Relaxed surfaces of CeHfNi2 (Amm2)

Miller indices refer to the conventional cell with roughly a = 4.3 Å, b = 3.4 Å, c = 9.9 Å. A slab's termination, or an adsorbate's site, needn't be the most stable one. Unless it was free, the lattice is the bulk crystal's, which may come from another functional.

A (001) slab (2 Ce, 2 Hf and 4 Ni atoms), relaxed in RPBE with the first 4 atoms held:
8
Lattice="3.4388 0 0 0 4.2886 0 0 0 23.4687" pbc="T T F"
Hf 0 2.144 6.649
Ni 1.719 0 7.042
Ni 1.719 2.144 8.749
Ce 0 0 9.351
Hf 1.719 2.144 11.64
Ni 0 0 12.147
Ni 0 2.144 13.693
Ce 1.719 0 14.429

A (001) slab with CO added as an adsorbate (1 C, 4 Ce, 4 Hf, 8 Ni and 1 O atoms), relaxed in RPBE with the first 8 atoms held:
18
Lattice="3.4388 4.2886 0 -3.4388 4.2886 0 0 0 23.4687" pbc="T T F"
Ce -1.719 4.289 6.568
Ce 1.719 4.289 6.568
Ni 0 2.144 7.301
Ni 0 6.433 7.301
Ni 0 0 8.854
Ni 0 4.289 8.854
Hf -1.719 2.144 9.351
Hf 1.719 2.144 9.351
Ce 0 4.312 11.599
Ce 0 8.56 11.656
Ni -1.693 2.135 12.31
Ni 1.692 2.135 12.31
Ni -1.589 4.286 13.944
Ni 1.588 4.286 13.944
Hf -0.001 2.132 14.4
Hf 0 6.554 14.44
C -0.001 4.189 15.234
O -0.001 5.229 16.068

A (001) slab with CO added as an adsorbate (1 C, 4 Ce, 4 Hf, 8 Ni and 1 O atoms), relaxed in RPBE with the first 8 atoms held:
18
Lattice="3.4388 4.2886 0 -3.4388 4.2886 0 0 0 23.4687" pbc="T T F"
Hf 0 2.144 6.649
Hf 0 6.433 6.649
Ni -1.719 4.289 7.042
Ni 1.719 4.289 7.042
Ni -1.719 2.144 8.749
Ni 1.719 2.144 8.749
Ce 0 0 9.351
Ce 0 4.289 9.351
Hf 1.66 2.268 11.583
Hf 1.802 6.291 11.592
Ni -3.18 4.31 12.081
Ni -0.233 4.285 12.118
Ni 0.032 6.475 13.388
Ni -0.021 2.151 13.642
Ce -1.699 4.314 14.589
Ce 1.784 4.201 14.694
C -0.18 6.484 15.273
O 0.056 5.354 15.973

A (001) slab (3 Ce, 3 Hf and 6 Ni atoms), relaxed in r2SCAN with the first 4 atoms held:
12
Lattice="3.3644 0 0 0 4.2082 0 0 0 28.4037" pbc="T T F"
Hf 1.682 2.104 12.816
Ni 0 0 13.303
Ni 0 2.104 15.009
Ce 1.682 0 15.587
Hf 0 2.104 7.859
Ni 1.682 0 8.286
Ni 1.682 2.104 9.948
Ce 0 0 10.556
Hf 0 2.104 17.853
Ni 1.682 0 18.352
Ni 1.682 2.104 19.896
Ce 0 0 20.609

A (111) slab (6 Ce, 6 Hf and 12 Ni atoms), relaxed in r2SCAN with the first 8 atoms held:
24
Lattice="5.3004 0 0 -1.0678 5.2809 0 0 0 29.1316" pbc="T T F"
Ni 3.134 4.454 12.875
Ce 4.216 1.924 13.021
Hf 0.52 4.997 13.591
Ni 1.516 2.45 13.714
Ni 3.134 1.1 15.417
Ce 3.148 3.852 15.563
Hf 0.52 1.644 16.134
Ni 0.448 4.377 16.257
Ce -0.024 3.33 7.777
Ni -0.016 0.626 8.056
Hf 2.61 1.159 8.618
Ni 2.508 3.894 8.793
Ni 4.27 2.455 10.234
Ce -1.048 5.188 10.472
Hf 1.58 2.997 11.045
Ni 2.645 0.456 11.119
Ni 1.968 3.089 18.045
Ce 3.062 0.585 18.176
Hf -0.626 3.618 18.592
Ni 0.368 1.125 18.929
Ni 0.987 4.893 20.46
Ni 4.627 2.664 20.925
Hf 4.758 0.009 21.027
Ce 1.988 2.399 20.97

A (110) slab (8 Ce, 8 Hf and 16 Ni atoms), relaxed in r2SCAN with the first 16 atoms held:
32
Lattice="5.3878 0 0 0 10.0527 0 0 0 24.7773" pbc="T T F"
Hf 0.593 2.238 10.418
Ni 3.287 2.724 10.418
Ni 0.593 9.457 10.418
Ce 3.287 10.035 10.418
Ni 4.93 4.431 11.732
Ce 2.236 5.009 11.732
Hf 4.93 7.264 11.732
Ni 2.236 7.751 11.732
Hf 3.88 2.238 13.046
Ni 1.186 2.724 13.046
Ni 3.88 9.457 13.046
Ce 1.186 10.035 13.046
Ni 2.83 4.431 14.36
Ce 0.136 5.009 14.36
Hf 2.83 7.264 14.36
Ni 0.136 7.751 14.36
Ce 5.285 9.999 7.692
Hf 2.488 2.218 7.994
Ni 5.121 2.582 8.115
Ni 2.56 9.564 8.084
Ce 4.358 5.034 8.806
Ni 1.628 4.465 9.146
Hf 1.576 7.262 9.244
Ni 4.264 7.738 9.255
Hf 1.846 2.235 15.533
Ni 4.546 2.712 15.522
Ni 1.795 9.492 15.631
Ce 4.453 0.007 15.971
Ni 0.863 4.538 16.694
Ni 3.69 7.608 16.663
Hf 0.934 7.244 16.783
Ce 3.525 4.973 17.086

A (113) slab (7 Ce, 7 Hf and 14 Ni atoms), relaxed in r2SCAN with the first 10 atoms held:
28
Lattice="5.3878 0 0 -2.2365 6.3876 0 0 0 28.6629" pbc="T T F"
Ni 0 2.144 12.226
Ni 3.744 4.297 12.245
Ce 1.05 4.752 12.602
Hf 0.593 0.139 13.993
Ni 3.287 0.522 14.294
Ni 1.643 2.676 14.313
Ce -1.05 3.13 14.669
Hf 1.643 4.905 16.061
Ni 4.93 1.054 16.381
Ni -1.05 5.288 16.362
Hf 1.474 4.983 8.025
Ce 2.14 1.585 8.18
Ni -1.188 5.334 8.31
Ni 4.723 1.008 8.401
Hf -0.595 3.308 9.828
Ni 2.086 3.724 10.121
Ni 0.575 6.031 10.144
Ce -2.128 6.354 10.564
Hf 2.708 1.771 11.874
Ce 2.191 1.473 16.759
Hf -0.521 3.294 18.019
Ni 2.078 3.526 18.52
Ni 0.619 5.724 18.566
Ce -2.071 6.219 18.935
Hf 2.966 1.572 20.049
Ni 0.356 2.098 20.158
Ni 3.857 3.898 20.321
Ce 1.076 4.323 21.01
